Relaxed surfaces of Ca2NbO4 (Pbam)

Miller indices refer to the conventional cell with roughly a = 5.8 Å, b = 9.9 Å, c = 3.2 Å. A slab's termination, or an adsorbate's site, needn't be the most stable one. Unless it was free, the lattice is the bulk crystal's, which may come from another functional.

A (011) slab with CO added as an adsorbate (1 C, 24 Ca, 12 Nb and 49 O atoms, net moment 2 μB), relaxed in r2SCAN with the first 24 atoms held:
86
Lattice="11.4396 0 0 -5.7198 10.1416 0 0 0 23.9538" pbc="T T F"
O -0.631 2.312 6.445
O 5.094 2.313 6.445
Ca -0.452 7.317 6.393
Ca 5.274 7.321 6.393
O 1.335 6.154 7.085
O 7.054 6.156 7.09
O -1.586 5.298 7.236
O 4.134 5.296 7.233
Nb -0.017 0.816 7.433
Nb 5.705 0.815 7.431
Ca 0.352 4.123 7.436
Ca 6.075 4.124 7.436
O 0.542 9.11 7.423
O 6.261 9.111 7.427
Ca 3.352 2.858 7.815
Ca 9.072 2.861 7.817
O -2.096 7.89 7.873
O 3.623 7.889 7.875
O 1.537 1.642 8.284
O 7.259 1.64 8.286
Nb -2.923 6.182 8.301
Nb 2.797 6.177 8.292
O 4.197 0.723 8.684
O 9.917 0.718 8.692
Ca -3.309 9.489 8.844
Ca 2.413 9.475 8.871
O 2.118 4.415 8.995
O 7.84 4.412 8.987
O -0.72 3.384 9.333
O 4.997 3.374 9.321
Ca -0.42 8.209 9.521
Ca 5.295 8.202 9.53
O 1.611 7.093 9.801
O 7.318 7.094 9.751
Nb 0.015 1.661 10.003
Nb 5.729 1.652 9.993
O -1.646 6.211 10.105
O 4.126 6.203 10.102
O -5.01 10.045 10.425
O 0.744 10.051 10.44
Ca 0.427 5.031 10.591
Ca 6.142 5.034 10.562
O -2.148 8.931 10.834
Ca 3.286 3.775 10.928
Ca 9.009 3.824 10.944
O 3.576 8.913 10.943
O 1.25 2.612 11.33
O 6.968 2.647 11.301
Nb -2.899 7.231 11.521
O 4.448 1.739 11.598
O 10.176 1.741 11.616
Nb 2.877 7.163 11.558
Ca 2.427 0.522 11.919
Ca 8.192 0.613 11.891
O 2.139 5.419 12.108
O 7.843 5.43 12.103
O -4.375 8.011 12.395
O -0.742 4.396 12.534
O 5.009 4.432 12.499
O 1.281 8.018 12.616
Ca 5.259 9.403 12.618
Ca -0.491 9.47 12.647
O -1.57 7.211 12.888
Nb 5.679 2.715 13.218
O 4.328 7.257 13.159
Nb -0.08 2.652 13.284
O 6.553 0.995 13.418
O 0.764 0.926 13.512
Ca 0.302 6.153 13.746
Ca 6.318 6.246 13.677
O -2.403 9.8 13.799
Ca 3.177 4.655 14.036
O 3.421 9.837 13.967
Ca -2.545 4.685 14.114
Nb 2.628 8.055 14.083
O 1.257 3.455 14.326
O 6.98 3.479 14.345
O 4.198 2.602 14.364
O 9.866 2.574 14.42
Nb -2.098 8.145 14.867
Ca 2.467 1.274 15.012
Ca 8.016 1.285 15.039
O 2.304 6.437 14.967
O -3.284 6.548 15.025
C -0.236 8.479 15.224
O 1.023 8.856 15.302

A (011) slab (24 Ca, 12 Nb and 48 O atoms), relaxed in r2SCAN with the first 24 atoms held:
84
Lattice="11.4396 0 0 -5.7198 10.1416 0 0 0 23.9538" pbc="T T F"
O -0.631 2.312 6.445
O 5.094 2.313 6.445
Ca -0.452 7.317 6.393
Ca 5.274 7.321 6.393
O 1.335 6.154 7.085
O 7.054 6.156 7.09
O -1.586 5.298 7.236
O 4.134 5.296 7.233
Nb -0.017 0.816 7.433
Nb 5.705 0.815 7.431
Ca 0.352 4.123 7.436
Ca 6.075 4.124 7.436
O 0.542 9.11 7.423
O 6.261 9.111 7.427
Ca 3.352 2.858 7.815
Ca 9.072 2.861 7.817
O -2.096 7.89 7.873
O 3.623 7.889 7.875
O 1.537 1.642 8.284
O 7.259 1.64 8.286
Nb -2.923 6.182 8.301
Nb 2.797 6.177 8.292
O 4.197 0.723 8.684
O 9.917 0.718 8.692
Ca -3.31 9.474 8.863
Ca 2.41 9.472 8.868
O 2.116 4.417 8.99
O 7.834 4.409 8.98
O -0.716 3.377 9.324
O 5.001 3.372 9.319
Ca -0.427 8.192 9.513
Ca 5.298 8.206 9.518
O 1.611 7.102 9.8
O 7.314 7.099 9.786
Nb 0.024 1.661 9.996
Nb 5.745 1.653 9.986
O -1.615 6.191 10.085
O 4.116 6.193 10.094
O -4.993 10.042 10.447
O 0.734 10.038 10.447
Ca 6.155 5.03 10.537
Ca 0.427 5.045 10.582
Ca 3.293 3.809 10.92
Ca 9.019 3.821 10.919
O -2.144 8.915 10.876
O 3.582 8.919 10.915
O 1.263 2.636 11.31
O 6.987 2.627 11.295
Nb 2.893 7.185 11.544
O 4.472 1.743 11.596
O 10.199 1.744 11.612
Nb -2.838 7.205 11.568
Ca 2.474 0.59 11.889
Ca 8.212 0.613 11.888
O 2.146 5.442 12.13
O 7.848 5.428 12.09
O -0.758 4.393 12.495
O 4.973 4.392 12.483
Ca -0.424 9.434 12.591
Ca 5.323 9.445 12.622
O -4.333 8.073 12.688
O 1.344 8.052 12.686
O -1.329 7.196 12.953
O 4.36 7.27 13.093
Nb 5.65 2.658 13.226
Nb -0.06 2.679 13.257
O 6.55 0.962 13.45
O 0.846 0.991 13.499
Ca 6.17 6.08 13.586
Ca 0.407 6.038 13.76
O -2.291 9.849 13.753
O 3.463 9.879 13.856
Ca -2.558 4.627 14.09
Ca 3.17 4.634 14.075
Nb 2.749 8.066 14.081
Nb -2.82 7.976 14.177
O 6.956 3.485 14.299
O 1.2 3.597 14.303
O 4.169 2.582 14.384
O 9.893 2.587 14.402
Ca 8.114 1.284 15.036
O -3.554 6.438 14.955
O 2.326 6.494 15.002
Ca 2.485 1.161 15.055

A (011) slab with C added as an adsorbate (1 C, 24 Ca, 12 Nb and 48 O atoms, net moment 0.6 μB), relaxed in RPBE with the first 52 atoms held:
85
Lattice="11.6485 0 0 -5.8243 10.3924 0 0 0 23.987" pbc="T T F"
O -0.646 2.307 6.425
O 5.179 2.307 6.425
Ca -0.457 7.447 6.363
Ca 5.368 7.447 6.363
O 1.371 6.251 7.052
O 7.195 6.251 7.052
O -1.617 5.394 7.205
O 4.207 5.394 7.205
Nb -0.022 0.796 7.42
Nb 5.802 0.796 7.42
Ca 0.344 4.192 7.399
Ca 6.168 4.192 7.399
O 0.508 9.32 7.364
O 6.332 9.32 7.364
Ca 3.412 2.859 7.825
Ca 9.236 2.858 7.825
O -2.152 8.014 7.869
O 3.672 8.014 7.869
O 1.561 1.605 8.266
O 7.385 1.605 8.266
Nb -2.977 6.273 8.27
Nb 2.848 6.273 8.27
O 4.274 0.689 8.677
O 10.099 0.689 8.677
O 2.179 4.472 8.993
O 8.003 4.472 8.993
Ca -3.339 9.781 8.956
Ca 2.485 9.781 8.956
O -0.733 3.321 9.377
O 5.091 3.321 9.377
Ca -0.427 8.404 9.414
Ca 5.397 8.404 9.414
O 1.542 7.183 9.821
O 7.366 7.183 9.821
Nb 0 1.558 9.964
Nb 5.824 1.558 9.964
O -1.542 6.325 10.107
O 4.283 6.325 10.107
Ca 0.427 5.104 10.514
Ca 6.251 5.104 10.514
O -5.091 10.188 10.552
O 0.733 10.188 10.552
O -2.179 9.036 10.935
O 3.645 9.036 10.935
Ca 3.339 3.727 10.973
Ca 9.163 3.727 10.973
O 1.37 2.507 11.38
O 7.195 2.507 11.38
Nb -2.912 7.273 11.523
Nb 2.912 7.273 11.523
O 4.454 1.648 11.666
O 10.278 1.648 11.666
Ca 2.509 0.481 12.018
Ca 8.246 0.487 12.046
O 2.111 5.497 12.082
O 7.998 5.508 12.141
O 5.032 4.374 12.43
O -0.79 4.339 12.572
Ca 5.274 9.52 12.683
O -4.514 8.134 12.803
O 1.572 8.121 12.844
O 4.279 7.178 12.863
Nb 5.722 2.645 13.228
Nb -0.181 2.565 13.301
O -1.421 7.216 13.327
O 0.753 0.85 13.628
O 6.701 1.027 13.624
Ca 6.168 6.029 13.613
Ca -0.233 9.455 13.681
Ca 0.506 5.983 13.774
Ca 3.196 4.631 14.04
Nb -3.044 8.007 14.104
Ca 8.942 4.601 14.155
O 3.657 9.855 14.241
O 6.869 3.72 14.303
O 4.202 2.529 14.393
O 1.203 3.427 14.359
O -2.543 9.849 14.355
O 10.009 2.542 14.495
Nb 2.522 8.263 14.7
Ca 2.358 1.445 15.102
O 2.385 6.322 15.123
O 7.937 6.555 15.105
Ca 8.173 0.908 15.354
C 1.176 9.161 15.611

A (011) slab with C added as an adsorbate (1 C, 24 Ca, 12 Nb and 48 O atoms, net moment 0.8 μB), relaxed in RPBE with the first 52 atoms held:
85
Lattice="11.6485 0 0 -5.8243 10.3924 0 0 0 23.987" pbc="T T F"
O -0.646 2.307 6.425
O 5.179 2.307 6.425
Ca -0.457 7.447 6.363
Ca 5.368 7.447 6.363
O 1.371 6.251 7.052
O 7.195 6.251 7.052
O -1.617 5.394 7.205
O 4.207 5.394 7.205
Nb -0.022 0.796 7.42
Nb 5.802 0.796 7.42
Ca 0.344 4.192 7.399
Ca 6.168 4.192 7.399
O 0.508 9.32 7.364
O 6.332 9.32 7.364
Ca 3.412 2.859 7.825
Ca 9.236 2.858 7.825
O -2.152 8.014 7.869
O 3.672 8.014 7.869
O 1.561 1.605 8.266
O 7.385 1.605 8.266
Nb -2.977 6.273 8.27
Nb 2.848 6.273 8.27
O 4.274 0.689 8.677
O 10.099 0.689 8.677
O 2.179 4.472 8.993
O 8.003 4.472 8.993
Ca -3.339 9.781 8.956
Ca 2.485 9.781 8.956
O -0.733 3.321 9.377
O 5.091 3.321 9.377
Ca -0.427 8.404 9.414
Ca 5.397 8.404 9.414
O 1.542 7.183 9.821
O 7.366 7.183 9.821
Nb 0 1.558 9.964
Nb 5.824 1.558 9.964
O -1.542 6.325 10.107
O 4.283 6.325 10.107
Ca 0.427 5.104 10.514
Ca 6.251 5.104 10.514
O -5.091 10.188 10.552
O 0.733 10.188 10.552
O -2.179 9.036 10.935
O 3.645 9.036 10.935
Ca 3.339 3.727 10.973
Ca 9.163 3.727 10.973
O 1.37 2.507 11.38
O 7.195 2.507 11.38
Nb -2.912 7.273 11.523
Nb 2.912 7.273 11.523
O 4.454 1.648 11.666
O 10.278 1.648 11.666
Ca 2.464 0.424 12.025
Ca 8.256 0.556 11.981
O 8.007 5.467 12.123
O 2.095 5.545 12.153
O 5.097 4.371 12.544
O -0.814 4.305 12.573
O -4.329 8.08 12.55
Ca 5.414 9.364 12.562
Ca -0.422 9.544 12.669
O -1.52 7.274 12.932
O 4.395 7.287 12.941
O 1.663 8.308 13.029
Nb -0.126 2.52 13.292
Nb 5.699 2.624 13.281
O 0.708 0.765 13.628
O 6.664 0.899 13.614
Ca 6.363 6.298 13.635
Ca 0.328 5.946 13.734
O -2.337 9.881 13.971
Ca 8.969 4.577 14.112
Ca 3.216 4.736 14.106
O 1.195 3.431 14.313
O 9.988 2.415 14.445
O 7 3.46 14.442
O 4.212 2.56 14.452
Nb -2.149 8.095 14.84
Nb 1.713 8.232 15.018
Ca 2.487 1.13 15.102
O -3.253 6.532 15.106
O 2.284 6.447 15.223
Ca 8.047 1.445 15.338
C -0.272 8.047 15.368
O 2.561 9.705 15.794

A (011) slab with C added as an adsorbate (1 C, 24 Ca, 12 Nb and 48 O atoms, net moment 1 μB), relaxed in RPBE with the first 52 atoms held:
85
Lattice="11.6485 0 0 -5.8243 10.3924 0 0 0 23.987" pbc="T T F"
O -0.646 2.307 6.425
O 5.179 2.307 6.425
Ca -0.457 7.447 6.363
Ca 5.368 7.447 6.363
O 1.371 6.251 7.052
O 7.195 6.251 7.052
O -1.617 5.394 7.205
O 4.207 5.394 7.205
Nb -0.022 0.796 7.42
Nb 5.802 0.796 7.42
Ca 0.344 4.192 7.399
Ca 6.168 4.192 7.399
O 0.508 9.32 7.364
O 6.332 9.32 7.364
Ca 3.412 2.859 7.825
Ca 9.236 2.858 7.825
O -2.152 8.014 7.869
O 3.672 8.014 7.869
O 1.561 1.605 8.266
O 7.385 1.605 8.266
Nb -2.977 6.273 8.27
Nb 2.848 6.273 8.27
O 4.274 0.689 8.677
O 10.099 0.689 8.677
O 2.179 4.472 8.993
O 8.003 4.472 8.993
Ca -3.339 9.781 8.956
Ca 2.485 9.781 8.956
O -0.733 3.321 9.377
O 5.091 3.321 9.377
Ca -0.427 8.404 9.414
Ca 5.397 8.404 9.414
O 1.542 7.183 9.821
O 7.366 7.183 9.821
Nb 0 1.558 9.964
Nb 5.824 1.558 9.964
O -1.542 6.325 10.107
O 4.283 6.325 10.107
Ca 0.427 5.104 10.514
Ca 6.251 5.104 10.514
O -5.091 10.188 10.552
O 0.733 10.188 10.552
O -2.179 9.036 10.935
O 3.645 9.036 10.935
Ca 3.339 3.727 10.973
Ca 9.163 3.727 10.973
O 1.37 2.507 11.38
O 7.195 2.507 11.38
Nb -2.912 7.273 11.523
Nb 2.912 7.273 11.523
O 4.454 1.648 11.666
O 10.278 1.648 11.666
Ca 2.487 0.521 12.062
O 2.118 5.535 12.121
O 7.966 5.513 12.063
Ca 8.261 0.601 12.224
O -0.812 4.381 12.511
O 4.991 4.351 12.489
Ca 5.446 9.497 12.559
Ca -0.547 9.537 12.665
O -1.542 7.229 12.845
O -4.321 8.151 12.798
O 1.363 8.202 12.846
O 4.425 7.162 13.15
Nb -0.019 2.695 13.234
Nb 5.711 2.589 13.345
O 0.734 0.911 13.612
O 6.464 0.878 13.596
Ca 0.368 6.101 13.62
Ca 6.357 5.938 13.685
Ca 3.235 4.666 14.101
Nb 2.906 8.024 14.063
O -2.274 9.883 14.133
O 3.649 9.803 14.158
O 1.25 3.637 14.262
O 6.943 3.682 14.267
Ca 8.991 4.52 14.292
O 4.211 2.61 14.527
O -1.35 2.548 14.587
Nb -3.492 8.41 14.702
O -3.48 6.473 15.114
O 2.231 6.583 15.084
Ca 2.578 1.104 15.277
Ca 10.882 0.457 15.525
C -4.629 9.434 15.802

A (011) slab (24 Ca, 12 Nb and 48 O atoms, net moment 1.9 μB), relaxed in RPBE with the first 52 atoms held:
84
Lattice="11.6485 0 0 -5.8243 10.3924 0 0 0 23.987" pbc="T T F"
O -0.646 2.307 6.425
O 5.179 2.307 6.425
Ca -0.457 7.447 6.363
Ca 5.368 7.447 6.363
O 1.371 6.251 7.052
O 7.195 6.251 7.052
O -1.617 5.394 7.205
O 4.207 5.394 7.205
Nb -0.022 0.796 7.42
Nb 5.802 0.796 7.42
Ca 0.344 4.192 7.399
Ca 6.168 4.192 7.399
O 0.508 9.32 7.364
O 6.332 9.32 7.364
Ca 3.412 2.859 7.825
Ca 9.236 2.858 7.825
O -2.152 8.014 7.869
O 3.672 8.014 7.869
O 1.561 1.605 8.266
O 7.385 1.605 8.266
Nb -2.977 6.273 8.27
Nb 2.848 6.273 8.27
O 4.274 0.689 8.677
O 10.099 0.689 8.677
O 2.179 4.472 8.993
O 8.003 4.472 8.993
Ca -3.339 9.781 8.956
Ca 2.485 9.781 8.956
O -0.733 3.321 9.377
O 5.091 3.321 9.377
Ca -0.427 8.404 9.414
Ca 5.397 8.404 9.414
O 1.542 7.183 9.821
O 7.366 7.183 9.821
Nb 0 1.558 9.964
Nb 5.824 1.558 9.964
O -1.542 6.325 10.107
O 4.283 6.325 10.107
Ca 0.427 5.104 10.514
Ca 6.251 5.104 10.514
O -5.091 10.188 10.552
O 0.733 10.188 10.552
O -2.179 9.036 10.935
O 3.645 9.036 10.935
Ca 3.339 3.727 10.973
Ca 9.163 3.727 10.973
O 1.37 2.507 11.38
O 7.195 2.507 11.38
Nb -2.912 7.273 11.523
Nb 2.912 7.273 11.523
O 4.454 1.648 11.666
O 10.278 1.648 11.666
Ca 2.456 0.419 12.039
Ca 8.249 0.566 11.989
O 2.11 5.53 12.146
O 7.992 5.454 12.122
O -0.813 4.286 12.541
O 5.08 4.375 12.54
O -4.354 8.079 12.518
Ca 5.408 9.366 12.553
Ca -0.457 9.551 12.612
O -1.511 7.238 12.934
O 4.36 7.243 12.925
O 1.716 8.311 12.975
Nb -0.127 2.515 13.294
Nb 5.687 2.637 13.283
O 0.724 0.757 13.637
O 6.647 0.911 13.612
Ca 6.366 6.284 13.616
Ca 0.301 5.929 13.651
Ca 8.997 4.633 14.112
Ca 3.172 4.761 14.125
O -2.261 9.83 14.06
O 1.191 3.443 14.297
O 9.982 2.416 14.437
O 6.993 3.489 14.435
O 4.197 2.578 14.455
Nb -2.065 8.041 14.904
Nb 1.604 8.292 14.961
Ca 2.528 1.099 15.135
O -3.313 6.619 15.084
O 2.049 6.497 15.227
Ca 8.008 1.505 15.337
O 2.348 9.742 15.828

A (011) slab with CO added as an adsorbate (1 C, 24 Ca, 12 Nb and 49 O atoms), relaxed in r2SCAN with the first 42 atoms held:
86
Lattice="11.4396 0 0 -5.7198 10.1416 0 0 0 23.9538" pbc="T T F"
Ca -0.448 7.482 6.371
Ca 5.272 7.482 6.371
O -0.589 2.35 6.465
O 5.131 2.35 6.465
O 1.306 6.199 7.09
O 7.026 6.199 7.09
O -1.635 5.279 7.205
O 4.084 5.279 7.205
Nb -0.056 0.79 7.372
Nb 5.663 0.79 7.372
Ca 0.318 4.177 7.429
Ca 6.038 4.177 7.429
O -5.11 9.122 7.514
O 0.609 9.122 7.514
Ca 3.315 2.831 7.815
Ca 9.035 2.831 7.815
O -2.082 7.88 7.905
O 3.637 7.88 7.905
Nb -2.932 6.179 8.274
Nb 2.788 6.179 8.274
O 1.493 1.617 8.365
O 7.212 1.617 8.365
O 4.214 0.728 8.719
O 9.934 0.728 8.719
O 2.115 4.396 8.993
O 7.834 4.396 8.993
Ca -3.275 9.583 8.954
Ca 2.445 9.583 8.954
O -0.745 3.32 9.36
O 4.974 3.32 9.36
Ca -0.415 8.275 9.4
Ca 5.305 8.275 9.4
O 1.535 7.089 9.805
O 7.255 7.089 9.805
Nb 0 1.587 9.952
Nb 5.72 1.587 9.952
O -1.535 6.228 10.099
O 4.185 6.228 10.099
Ca 0.415 5.041 10.504
Ca 6.134 5.041 10.504
O -4.974 9.996 10.543
O 0.745 9.996 10.543
Ca 3.265 3.712 10.929
Ca 9.001 3.756 10.943
O -2.118 8.915 10.881
O 3.595 8.916 10.947
O 6.965 2.598 11.335
O 1.237 2.547 11.365
Nb -2.901 7.193 11.435
Nb 2.889 7.157 11.51
O 10.176 1.695 11.644
O 4.451 1.677 11.652
Ca 8.193 0.58 11.934
Ca 2.427 0.469 12.006
O 2.154 5.408 12.071
O 7.874 5.416 12.07
O -0.73 4.37 12.494
O 5.046 4.412 12.462
O -4.232 8.005 12.505
O 1.306 8.009 12.618
Ca 5.289 9.358 12.603
Ca -0.451 9.469 12.624
O -1.548 7.14 12.895
O 4.364 7.221 13.14
Nb -0.054 2.623 13.198
Nb 5.724 2.688 13.166
O 6.569 0.961 13.479
O 0.766 0.893 13.577
Ca 6.342 6.18 13.635
Ca 0.386 6.067 13.667
Ca 3.257 4.681 13.963
O -2.405 9.811 14.018
O 3.449 9.8 14.008
Ca -2.495 4.667 14.092
Nb 2.659 8.018 14.07
O 1.319 3.445 14.237
O 7.038 3.47 14.291
O 4.252 2.645 14.368
O 9.914 2.583 14.398
Nb -2.056 7.979 14.672
Ca 2.46 1.486 14.949
Ca 8.096 1.343 15.012
O 2.364 6.398 14.96
O -3.32 6.504 15.084
C -0.233 8.309 15.172
O 0.995 8.722 15.319

A (011) slab with CO added as an adsorbate (1 C, 24 Ca, 12 Nb and 49 O atoms, net moment 2 μB), relaxed in r2SCAN with the first 42 atoms held:
86
Lattice="11.4396 0 0 -5.7198 10.1416 0 0 0 23.9538" pbc="T T F"
Ca -0.448 7.482 6.371
Ca 5.272 7.482 6.371
O -0.589 2.35 6.465
O 5.131 2.35 6.465
O 1.306 6.199 7.09
O 7.026 6.199 7.09
O -1.635 5.279 7.205
O 4.084 5.279 7.205
Nb -0.056 0.79 7.372
Nb 5.663 0.79 7.372
Ca 0.318 4.177 7.429
Ca 6.038 4.177 7.429
O -5.11 9.122 7.514
O 0.609 9.122 7.514
Ca 3.315 2.831 7.815
Ca 9.035 2.831 7.815
O -2.082 7.88 7.905
O 3.637 7.88 7.905
Nb -2.932 6.179 8.274
Nb 2.788 6.179 8.274
O 1.493 1.617 8.365
O 7.212 1.617 8.365
O 4.214 0.728 8.719
O 9.934 0.728 8.719
O 2.115 4.396 8.993
O 7.834 4.396 8.993
Ca -3.275 9.583 8.954
Ca 2.445 9.583 8.954
O -0.745 3.32 9.36
O 4.974 3.32 9.36
Ca -0.415 8.275 9.4
Ca 5.305 8.275 9.4
O 1.535 7.089 9.805
O 7.255 7.089 9.805
Nb 0 1.587 9.952
Nb 5.72 1.587 9.952
O -1.535 6.228 10.099
O 4.185 6.228 10.099
Ca 0.415 5.041 10.504
Ca 6.134 5.041 10.504
O -4.974 9.996 10.543
O 0.745 9.996 10.543
Ca 3.271 3.727 10.935
Ca 9.002 3.757 10.932
O -2.13 8.921 10.861
O 3.589 8.909 10.964
O 6.961 2.59 11.341
O 1.236 2.564 11.367
Nb 2.884 7.15 11.493
Nb -2.881 7.204 11.483
O 4.453 1.689 11.634
O 10.177 1.683 11.635
Ca 8.189 0.593 11.949
Ca 2.437 0.512 11.971
O 2.144 5.417 12.094
O 7.872 5.407 12.074
O -0.728 4.37 12.492
O 5.022 4.406 12.486
O -4.273 7.983 12.51
Ca -0.46 9.439 12.547
O 1.304 8.005 12.649
Ca 5.304 9.366 12.61
O -1.541 7.19 12.898
Nb -0.034 2.616 13.207
Nb 5.69 2.666 13.177
O 4.354 7.201 13.169
O 6.548 0.942 13.49
O 0.791 0.887 13.56
Ca 0.351 6.077 13.636
Ca 6.344 6.163 13.64
O -2.32 9.772 13.859
Ca -2.509 4.633 14.04
Ca 3.21 4.637 14.013
Nb 2.699 7.988 14.048
O 3.411 9.787 14.03
O 1.282 3.448 14.274
O 7.009 3.466 14.301
O 4.208 2.588 14.353
O 9.896 2.566 14.368
Nb -2.148 8.09 14.82
Ca 2.479 1.29 15.026
Ca 8.081 1.367 15.027
O 2.284 6.412 14.963
O -3.221 6.498 15.059
C -0.262 8.388 15.367
O 0.93 8.776 15.431

A (011) slab with CO added as an adsorbate (1 C, 24 Ca, 12 Nb and 49 O atoms, net moment 2 μB), relaxed in r2SCAN with the first 42 atoms held:
86
Lattice="11.4396 0 0 -5.7198 10.1416 0 0 0 23.9538" pbc="T T F"
Ca -0.448 7.482 6.371
Ca 5.272 7.482 6.371
O -0.589 2.35 6.465
O 5.131 2.35 6.465
O 1.306 6.199 7.09
O 7.026 6.199 7.09
O -1.635 5.279 7.205
O 4.084 5.279 7.205
Nb -0.056 0.79 7.372
Nb 5.663 0.79 7.372
Ca 0.318 4.177 7.429
Ca 6.038 4.177 7.429
O -5.11 9.122 7.514
O 0.609 9.122 7.514
Ca 3.315 2.831 7.815
Ca 9.035 2.831 7.815
O -2.082 7.88 7.905
O 3.637 7.88 7.905
Nb -2.932 6.179 8.274
Nb 2.788 6.179 8.274
O 1.493 1.617 8.365
O 7.212 1.617 8.365
O 4.214 0.728 8.719
O 9.934 0.728 8.719
O 2.115 4.396 8.993
O 7.834 4.396 8.993
Ca -3.275 9.583 8.954
Ca 2.445 9.583 8.954
O -0.745 3.32 9.36
O 4.974 3.32 9.36
Ca -0.415 8.275 9.4
Ca 5.305 8.275 9.4
O 1.535 7.089 9.805
O 7.255 7.089 9.805
Nb 0 1.587 9.952
Nb 5.72 1.587 9.952
O -1.535 6.228 10.099
O 4.185 6.228 10.099
Ca 0.415 5.041 10.504
Ca 6.134 5.041 10.504
O -4.974 9.996 10.543
O 0.745 9.996 10.543
Ca 3.247 3.69 10.909
Ca 8.99 3.746 10.93
O 3.586 8.892 10.894
O -2.127 8.902 10.999
O 6.952 2.632 11.316
O 1.231 2.542 11.354
Nb -2.836 7.145 11.443
Nb 2.95 7.125 11.501
O 4.424 1.7 11.603
O 10.174 1.687 11.639
Ca 2.445 0.574 11.979
Ca 8.203 0.577 11.962
O 2.123 5.39 12.033
O 7.854 5.435 12.108
O 4.946 4.399 12.379
O -0.772 4.337 12.497
O 1.421 7.956 12.57
Ca 5.224 9.378 12.583
O -4.408 8.017 12.736
Ca -0.318 9.361 12.772
O 4.211 7.134 12.96
Nb 5.663 2.681 13.139
O -1.352 7.096 13.138
Nb -0.134 2.589 13.226
O 6.558 1.027 13.417
O 0.784 0.891 13.583
Ca 6.104 5.983 13.593
Ca 0.511 5.916 13.683
O 3.521 9.833 13.917
Ca 3.19 4.642 13.96
Nb -2.898 7.933 13.97
Ca -2.585 4.605 14.072
O -2.381 9.771 14.056
O 6.833 3.677 14.236
O 4.146 2.592 14.287
O 1.233 3.455 14.261
O 9.845 2.578 14.405
Nb 2.443 8.195 14.363
Ca 2.413 1.488 15.004
O 2.335 6.32 14.974
O -3.553 6.513 15.005
Ca 8 1.084 15.143
C 1.165 9.119 15.48
O 0.598 9.968 16.223

A (011) slab with CO added as an adsorbate (1 C, 24 Ca, 12 Nb and 49 O atoms, net moment 4 μB), relaxed in r2SCAN with the first 42 atoms held:
86
Lattice="11.4396 0 0 -5.7198 10.1416 0 0 0 23.9538" pbc="T T F"
Ca -0.448 7.482 6.371
Ca 5.272 7.482 6.371
O -0.589 2.35 6.465
O 5.131 2.35 6.465
O 1.306 6.199 7.09
O 7.026 6.199 7.09
O -1.635 5.279 7.205
O 4.084 5.279 7.205
Nb -0.056 0.79 7.372
Nb 5.663 0.79 7.372
Ca 0.318 4.177 7.429
Ca 6.038 4.177 7.429
O -5.11 9.122 7.514
O 0.609 9.122 7.514
Ca 3.315 2.831 7.815
Ca 9.035 2.831 7.815
O -2.082 7.88 7.905
O 3.637 7.88 7.905
Nb -2.932 6.179 8.274
Nb 2.788 6.179 8.274
O 1.493 1.617 8.365
O 7.212 1.617 8.365
O 4.214 0.728 8.719
O 9.934 0.728 8.719
O 2.115 4.396 8.993
O 7.834 4.396 8.993
Ca -3.275 9.583 8.954
Ca 2.445 9.583 8.954
O -0.745 3.32 9.36
O 4.974 3.32 9.36
Ca -0.415 8.275 9.4
Ca 5.305 8.275 9.4
O 1.535 7.089 9.805
O 7.255 7.089 9.805
Nb 0 1.587 9.952
Nb 5.72 1.587 9.952
O -1.535 6.228 10.099
O 4.185 6.228 10.099
Ca 0.415 5.041 10.504
Ca 6.134 5.041 10.504
O -4.974 9.996 10.543
O 0.745 9.996 10.543
Ca 3.269 3.725 10.944
Ca 8.991 3.735 10.92
O -2.12 8.907 10.872
O 3.59 8.912 10.981
O 1.235 2.591 11.355
O 6.956 2.56 11.35
Nb 2.878 7.144 11.434
Nb -2.834 7.19 11.534
O 4.454 1.689 11.639
O 10.17 1.678 11.629
Ca 2.461 0.53 11.991
Ca 8.163 0.592 11.965
O 7.859 5.396 12.031
O 2.154 5.442 12.115
O -0.736 4.388 12.429
O 4.975 4.373 12.487
O -4.238 7.991 12.565
Ca -0.494 9.399 12.569
Ca 5.365 9.397 12.624
O 1.309 8.03 12.716
O -1.517 7.131 12.944
O 4.394 7.19 13.132
Nb 5.642 2.625 13.197
Nb -0.025 2.661 13.181
O 0.803 0.954 13.542
O 6.516 0.906 13.562
Ca 0.378 6.03 13.637
Ca 6.284 6.062 13.581
O -2.273 9.804 13.838
Ca -2.509 4.691 13.988
Nb 2.813 7.973 13.954
O 3.368 9.806 14.043
Ca 3.191 4.64 14.07
O 7.012 3.456 14.239
O 1.217 3.598 14.245
O 9.902 2.628 14.338
O 4.185 2.604 14.392
Nb -2.759 8.158 14.835
Ca 8.129 1.512 15
O -3.491 6.386 14.983
O 2.233 6.529 14.986
Ca 2.439 1.215 15.126
C -3.533 9.191 16.336
O -3.901 10.111 17.069
